Relaxed surfaces of GaAl3As4 (P63mc)

Miller indices refer to the conventional cell with roughly a = 4.0 Å, c = 26.2 Å. A slab's termination, or an adsorbate's site, needn't be the most stable one. Unless it was free, the lattice is the bulk crystal's, which may come from another functional.

A (11-20) slab (36 Al, 48 As and 12 Ga atoms), relaxed in r2SCAN+rVV10:
96
Lattice="6.9308 0 0 0 26.1584 0 0 0 23.9437" pbc="T T F"
As 6.798 2.481 6.738
As 2.129 5.736 6.727
As 2.422 12.347 6.737
As 0.132 15.56 6.738
As 4.802 18.815 6.727
As 4.509 25.427 6.737
As 4.659 8.982 6.785
As 2.272 22.061 6.785
Ga 6.622 0.185 7.445
Al 1.962 3.441 7.442
Al 2.593 10.038 7.408
Ga 0.309 13.265 7.445
Al 4.969 16.52 7.442
Al 4.338 23.117 7.408
Al 4.183 6.729 7.468
Al 2.748 19.808 7.468
Al 5.793 3.21 8.862
Al 1.157 6.479 8.857
Al 5.706 9.715 8.877
Ga 3.44 13.02 8.885
Al 1.138 16.289 8.862
Al 5.774 19.558 8.857
Al 1.225 22.795 8.877
Ga 3.491 26.099 8.885
As 3.482 2.393 9
As 5.758 5.671 8.987
As 1.105 8.946 8.976
As 5.742 12.179 8.999
As 3.449 15.473 9
As 1.172 18.751 8.987
As 5.826 22.026 8.976
As 1.188 25.258 8.999
As 6.919 2.409 10.923
As 2.274 5.666 10.923
As 4.591 8.949 10.947
As 2.304 12.218 10.936
As 0.012 15.488 10.923
As 4.656 18.745 10.923
As 2.34 22.028 10.947
As 4.627 25.297 10.936
Al 2.309 3.206 11.014
Al 4.596 6.48 11.016
Al 2.273 9.76 10.999
Ga 6.917 13.031 11.006
Al 4.622 16.285 11.014
Al 2.334 19.559 11.016
Al 4.658 22.839 10.999
Ga 0.014 26.11 11.006
Al 5.774 3.206 12.93
Al 1.131 6.48 12.927
Al 5.738 9.76 12.945
Ga 3.452 13.031 12.937
Al 1.157 16.285 12.93
Al 5.8 19.559 12.927
Al 1.193 22.839 12.945
Ga 3.479 26.11 12.937
As 3.454 2.409 13.021
As 5.74 5.666 13.02
As 1.126 8.949 12.997
As 5.769 12.218 13.007
As 3.477 15.488 13.021
As 1.191 18.745 13.02
As 5.805 22.028 12.997
As 1.162 25.297 13.007
As 0.016 2.393 14.944
As 2.277 12.179 14.945
As 6.914 15.473 14.944
As 4.654 25.258 14.945
As 2.293 5.671 14.957
As 4.57 8.946 14.968
As 4.638 18.751 14.957
As 2.361 22.026 14.968
Al 2.328 3.21 15.081
Al 4.623 6.479 15.087
Al 2.241 9.715 15.067
Ga 6.905 13.02 15.059
Al 4.603 16.289 15.081
Al 2.308 19.558 15.087
Al 4.69 22.795 15.067
Ga 0.026 26.099 15.059
Ga 3.157 0.185 16.499
Al 5.427 3.441 16.501
Al 0.717 6.729 16.475
Al 6.058 10.038 16.535
Ga 3.774 13.265 16.499
Al 1.503 16.52 16.501
Al 6.214 19.808 16.475
Al 0.873 23.117 16.535
As 3.333 2.481 17.206
As 5.594 5.736 17.216
As 1.194 8.982 17.158
As 5.888 12.347 17.207
As 3.598 15.56 17.206
As 1.337 18.815 17.216
As 5.737 22.061 17.158
As 1.043 25.427 17.207

A (11-21) slab (36 Al, 48 As and 12 Ga atoms), relaxed in r2SCAN+rVV10 with the first 36 atoms held:
96
Lattice="6.9308 0 0 3.4654 26.2348 0 0 0 25.7229" pbc="T T F"
As 2.31 11.923 10.711
Ga 6.931 12.74 10.773
As 6.931 15.18 10.96
Al 4.621 15.986 11.021
As 4.621 18.433 11.209
Al 9.241 19.255 11.272
As 9.241 21.71 11.459
Al 4.621 22.521 11.521
As 4.621 24.964 11.708
Ga 6.931 25.781 11.771
As 3.465 1.987 11.957
Al 5.776 2.792 12.019
As 5.776 5.239 12.206
Al 1.155 6.062 12.269
As 1.155 8.516 12.457
Al 5.776 9.328 12.519
As 5.776 11.77 12.706
Ga 3.465 12.587 12.768
As 3.465 15.028 12.955
Al 8.086 15.833 13.016
As 8.086 18.28 13.204
Al 5.776 19.103 13.266
As 5.776 21.557 13.454
Al 8.086 22.369 13.516
As 8.086 24.811 13.703
Ga 3.465 25.629 13.766
As 6.931 1.834 13.952
Al 2.31 2.64 14.014
As 2.31 5.086 14.201
Al 4.621 5.909 14.264
As 4.621 8.363 14.452
Al 2.31 9.175 14.514
As 2.31 11.617 14.701
Ga 6.931 12.435 14.763
As 6.931 14.875 14.95
Al 4.621 15.681 15.011
As 6.974 15.287 6.861
As 4.775 18.847 7.006
As 9.171 22.052 7.301
Al 5.076 16.493 7.485
As 4.494 25.407 7.51
As 3.332 2.384 7.761
Al 2.705 19.738 7.802
As 5.612 5.634 8.005
Al 4.317 23.042 7.986
Ga 3.148 0.032 8.264
As 1.233 8.855 8.306
Al 5.439 3.28 8.506
As 6.001 12.222 8.514
Al 7.681 6.556 8.791
As 3.425 15.374 8.936
Al 7.965 16.077 8.87
Al 6.091 9.852 8.997
Ga 3.867 13.027 9.204
As 8.07 18.551 9.227
Al 5.743 19.387 9.187
Al 8.135 22.619 9.442
As 5.806 21.849 9.472
As 8.115 25.073 9.728
Ga 3.493 25.908 9.71
Al 2.347 2.931 9.949
As 6.96 2.119 9.974
As 2.325 5.382 10.216
Al 4.657 6.196 10.197
Al 2.267 9.458 10.446
As 4.588 8.651 10.473
As 4.607 18.135 15.2
Al 9.196 18.93 15.329
As 9.274 21.4 15.451
Al 4.675 22.158 15.581
As 4.653 24.624 15.682
Ga 6.965 25.445 15.816
As 3.5 1.669 15.936
Al 5.821 2.464 16.079
As 5.799 4.935 16.197
Al 1.207 5.726 16.336
As 1.128 8.208 16.457
Al 5.71 8.931 16.581
As 5.636 11.424 16.608
Al 8.442 15.829 16.598
Ga 3.369 12.507 16.751
Al 6.178 19.087 16.783
As 3.642 14.873 17.146
Al 7.788 22.363 17.096
Ga 10.085 25.58 17.31
As 8.247 18.071 17.432
Al 1.978 2.583 17.562
As 5.707 21.285 17.627
Al 4.224 5.842 17.797
As 7.962 24.624 17.926
Al 2.663 9.149 18.062
As 6.799 1.593 18.165
Ga 7.339 11.924 18.187
As 2.146 4.834 18.426
As 4.712 8.051 18.64
As 2.579 11.428 18.918

A (21-30) slab (48 Al, 64 As and 16 Ga atoms), relaxed in r2SCAN+rVV10:
128
Lattice="10.587 0 0 0 26.1584 0 0 0 24.4184" pbc="T T F"
As 2.081 5.477 7.245
As 2.41 12.354 7.18
As 2.226 22.167 7.21
As 0.111 1.464 7.473
As 4.716 18.918 7.59
As 4.507 8.846 7.705
As 4.417 25.501 7.676
Ga 0.469 13.731 7.767
Al 2.429 10.042 7.907
Al 2.548 19.903 7.928
Al 1.814 3.162 8.014
As 6.974 15.634 7.964
As 6.79 2.507 8.127
Al 4.777 16.608 8.25
Al 3.953 6.548 8.31
Al 4.127 23.196 8.252
As 8.983 22.21 8.45
As 9.033 5.509 8.49
As 9.08 12.336 8.54
Ga 6.389 0.248 8.709
Ga 6.88 13.377 8.718
Al 9.094 3.027 8.831
As 0.716 18.631 8.943
Al 0.659 23.04 8.908
Al 0.724 16.073 8.982
Al 0.642 6.264 9.103
As 0.723 8.841 9.148
Al 9.255 19.954 9.102
As 0.701 25.685 9.092
Al 9.225 10.008 9.178
Ga 3.065 13.005 9.462
As 3.046 15.48 9.472
Ga 3.049 26.154 9.632
As 3.159 2.417 9.847
Al 5.251 9.627 9.905
Al 5.271 19.625 9.888
Al 5.461 3.214 10.04
As 5.285 12.124 9.992
As 5.342 22.083 10.031
As 5.359 5.669 10.098
Al 7.539 16.297 10.295
Al 7.743 6.344 10.353
As 7.548 8.858 10.425
As 7.548 18.777 10.362
Al 7.649 22.873 10.392
As 7.617 25.325 10.516
As 9.797 15.486 10.79
Ga 9.82 13.03 10.889
Ga 9.869 0.053 11.016
As 9.849 2.465 11.098
As 1.524 12.193 11.248
Al 1.485 19.58 11.228
As 1.47 22.124 11.175
As 1.522 5.722 11.402
Al 1.506 9.72 11.378
Al 1.537 3.263 11.483
Al 3.778 16.357 11.654
As 3.786 18.819 11.697
Al 3.821 6.491 11.83
As 3.807 8.965 11.794
Al 3.776 22.804 11.79
As 3.795 25.263 11.819
As 6.04 15.516 12.092
Ga 6.03 13.046 12.169
Ga 6.07 26.125 12.249
As 6.06 2.437 12.327
Al 8.323 9.725 12.628
As 8.305 12.184 12.6
Al 8.278 19.57 12.589
As 8.293 22.044 12.624
As 8.314 5.74 12.722
Al 8.321 3.278 12.764
Al 10.562 16.342 12.935
As 10.578 18.801 13.016
Al 0.006 22.799 13.04
Al 0.027 6.501 13.191
As 0.043 9.045 13.243
As 10.576 25.273 13.171
As 2.251 15.544 13.32
Ga 2.23 13.132 13.403
Ga 2.279 26.109 13.529
As 2.303 2.407 13.628
As 4.483 12.246 13.903
Al 4.45 9.794 14.026
As 4.552 21.937 13.993
Al 4.561 3.218 14.124
As 4.551 5.697 14.057
Al 4.356 19.423 14.065
As 6.74 18.749 14.32
As 6.758 9.004 14.387
Al 6.639 16.293 14.378
As 6.815 25.203 14.427
Al 6.828 6.546 14.53
Al 6.849 22.707 14.513
As 8.94 15.496 14.572
Ga 9.05 13.074 14.787
As 9.054 2.401 14.946
Ga 9.035 26.085 14.956
Al 2.874 23.087 15.24
Al 2.844 6.875 15.316
As 0.812 12.606 15.327
Al 0.87 19.344 15.316
As 0.789 21.92 15.27
Al 0.789 2.994 15.437
As 0.797 5.552 15.475
Al 0.853 9.961 15.51
Al 3.005 16.106 15.587
Ga 5.22 0.298 15.7
Ga 5.71 13.327 15.709
As 3.067 18.588 15.928
As 3.019 25.415 15.878
As 3.117 9.13 15.969
Al 8.146 19.627 16.108
Al 7.322 3.529 16.169
Al 7.973 10.117 16.166
As 5.31 15.586 16.291
Al 10.285 16.241 16.404
As 5.126 2.555 16.454
Al 9.552 6.824 16.49
Al 9.67 23.121 16.512
Ga 1.043 0.652 16.652
As 7.683 12.421 16.743
As 7.592 21.925 16.713
As 7.383 5.839 16.829
As 1.402 14.543 16.945
As 9.874 9.087 17.209
As 10.018 18.556 17.173
As 9.689 25.433 17.239

A (11-22) slab (36 Al, 48 As and 12 Ga atoms), relaxed in r2SCAN+rVV10 with the first 36 atoms held:
96
Lattice="6.9308 0 0 0 26.4627 0 0 0 25.8065" pbc="T T F"
As 2.31 11.517 10.802
As 1.155 24.749 10.802
Ga 0 12.328 10.925
Ga 3.465 25.559 10.925
As 3.465 1.516 11.296
As 0 14.747 11.296
Al 5.776 2.314 11.418
Al 4.621 15.546 11.418
As 5.776 4.74 11.789
As 4.621 17.971 11.789
Al 1.155 5.556 11.914
Al 2.31 18.787 11.914
As 1.155 7.989 12.286
As 2.31 21.22 12.286
Al 5.776 8.793 12.409
Al 4.621 22.025 12.409
As 5.776 11.215 12.779
As 4.621 24.446 12.779
Ga 3.465 12.025 12.903
Ga 0 25.257 12.903
As 0 1.213 13.273
As 3.465 14.445 13.273
Al 2.31 2.012 13.395
Al 1.155 15.243 13.395
As 2.31 4.438 13.767
As 1.155 17.669 13.767
Al 4.621 5.253 13.891
Al 5.776 18.484 13.891
As 4.621 7.686 14.264
As 5.776 20.918 14.264
Al 2.31 8.491 14.387
Al 1.155 21.722 14.387
As 2.31 10.912 14.757
As 1.155 24.144 14.757
Ga 0 11.723 14.881
Ga 3.465 24.954 14.881
As 3.396 1.988 7.176
As 0.247 15.414 7.173
As 5.636 5.482 7.641
As 4.828 18.662 7.623
Ga 0.759 13.089 7.802
Al 5.3 3.089 7.92
Al 5.051 16.271 7.939
As 1.288 8.633 8.134
As 2.256 21.858 8.172
Al 0.788 6.281 8.488
Al 2.751 19.53 8.473
As 4.395 25.211 8.634
As 5.694 11.855 8.699
Ga 3.191 12.668 8.829
Al 6.117 9.465 8.867
Al 4.319 22.819 8.942
As 0.038 1.874 9.289
Al 2.44 2.561 9.259
As 3.478 15.064 9.316
Al 1.164 15.891 9.393
Ga 6.527 25.976 9.382
As 2.337 5.002 9.833
Al 4.658 5.849 9.85
As 1.152 18.296 9.82
Al 5.746 19.081 9.863
As 4.584 8.292 10.307
As 5.815 21.503 10.323
Al 1.206 22.31 10.346
Al 2.245 9.08 10.355
As 3.497 0.899 15.292
As 6.904 14.154 15.264
Al 5.827 1.699 15.461
Al 4.554 14.864 15.46
As 4.586 17.344 15.739
As 5.741 4.154 15.795
Al 1.164 4.896 15.921
Al 2.257 18.148 15.942
As 1.023 7.319 16.134
As 2.336 20.617 16.252
Al 5.714 8.282 16.402
Al 4.69 21.319 16.422
As 4.796 23.805 16.634
As 6.07 10.658 16.939
Ga 0.144 24.889 16.884
Al 2 1.767 16.991
Ga 2.908 11.67 16.994
Al 1.473 14.969 16.98
Al 4.144 5.126 17.388
Al 6.142 18.164 17.4
As 6.816 0.739 17.511
As 3.571 13.932 17.523
Al 2.363 8.378 17.803
Al 0.79 21.403 17.928
As 2.134 3.946 17.974
As 1.299 17.158 17.976
Ga 3.068 23.978 18.207
As 4.499 7.328 18.331
As 1.237 10.509 18.436
As 5.658 20.3 18.424
As 0.914 23.613 18.971
